BaSrSb2O4Cl2 (Amm2)

BaSrSb2O4Cl2 was derived from SrSbO2Cl (Cmcm; itself a constructed crystal) by replacing 50% of the Sr by Ba in an ordered pattern.

We optimised the atoms and lattice with plane-wave r2SCAN in our DFT code, keeping the symmetry. We then ran the hybrid HSE06 (our DFT code) on the result. For comparison we relaxed it with PBEsol (our DFT code).

Computing times, on virtual CPUs of a shared AMD EPYC server
Method | k-points | One run
r2SCAN (our DFT code) | 5×5×4 | 69 s on 1 CPU
PBEsol (our DFT code) | 5×5×4 | 34 s on 1 CPU
r2SCAN+D3(BJ)-ATM (our DFT code) | 5×5×4 | 48 s on 1 CPU
HSE06 (our DFT code) | 3×3×3 | 55 s on 1 CPU
PBEsol0 (our DFT code) | 3×3×3 | 62 s on 1 CPU
HSE06+BSE (VASP) | 6×6×5 | not given
One run is the wall time to compute the 10-atom cell from scratch, at fixed geometry with those k-points, plus any analysis of its bands, orbitals and charges, which differs between methods. The time of a method with +BSE in its name includes its semilocal bands and screening, but not the run whose gap it borrows.

Spin-orbit coupling is left out of the properties listed below, though the crystal holds Sb.

data_BaSrSb2O4Cl2
_symmetry_space_group_name_H-M 'Amm2'
_symmetry_Int_Tables_number 38
_cell_length_a 5.497
_cell_length_b 5.757
_cell_length_c 12.651
_cell_angle_alpha 90
_cell_angle_beta 90
_cell_angle_gamma 90
loop_
_atom_site_label
_atom_site_fract_x
_atom_site_fract_y
_atom_site_fract_z
O1 0.2481 0.2211 0.4958
Cl1 0.5 0 0.7626
Cl2 0 0 0.2535
Ba1 0.5 0 0.1289
Sr1 0 0 0.8803
Sb1 0.5 0 0.4243
Sb2 0 0 0.5673

Property | r2SCAN | HSE06 | PBEsol
Band gap (eV) | 3.44 | 4.07 | 3.00
Formation energy (eV/atom) | −2.320 | n/a | −2.162
Volume per atom (Å³) | 20.02 | n/a | 19.40
Mean static permittivity | 11.0 | n/a | 12.3
Bulk modulus (GPa) | n/a | n/a | 50
Harmonic-mean electron mass (m_e) | 0.780 | n/a | 0.723

In r2SCAN the conduction edge is mainly Sb p. Excitons were added by the Bethe-Salpeter equation (HSE06+BSE, in VASP), on PBEsol bands moved rigidly to the gap of HSE06. In tests, such excitons' binding energies lay up to 35% above those of published calculations. The ions are held still. In a polar crystal their screening weakens the real binding, at times severalfold if it is well under 1 eV. The equation's k-mesh and limited bands can put its refractive index 5% off, or 10% near the absorption edge. HSE06's gap is often 1 to 3 eV too narrow in a wide-gap crystal, and about 1 eV in a thin film, which puts the excitons too low by as much, and an index up to 15% too high. In HSE06+BSE, the lowest direct exciton's binding energy is 0.69 eV and the mean refractive index at 589 nm is 2.15. The binding energy counts from the smallest direct gap, and that exciton is dark or weak.

At 0 K, r2SCAN finds no imaginary vibration at the zone centre. Its r2SCAN energy of mixing from SrSbO2Cl and BaSbO2Cl in the Cmcm structure is +4 meV/atom.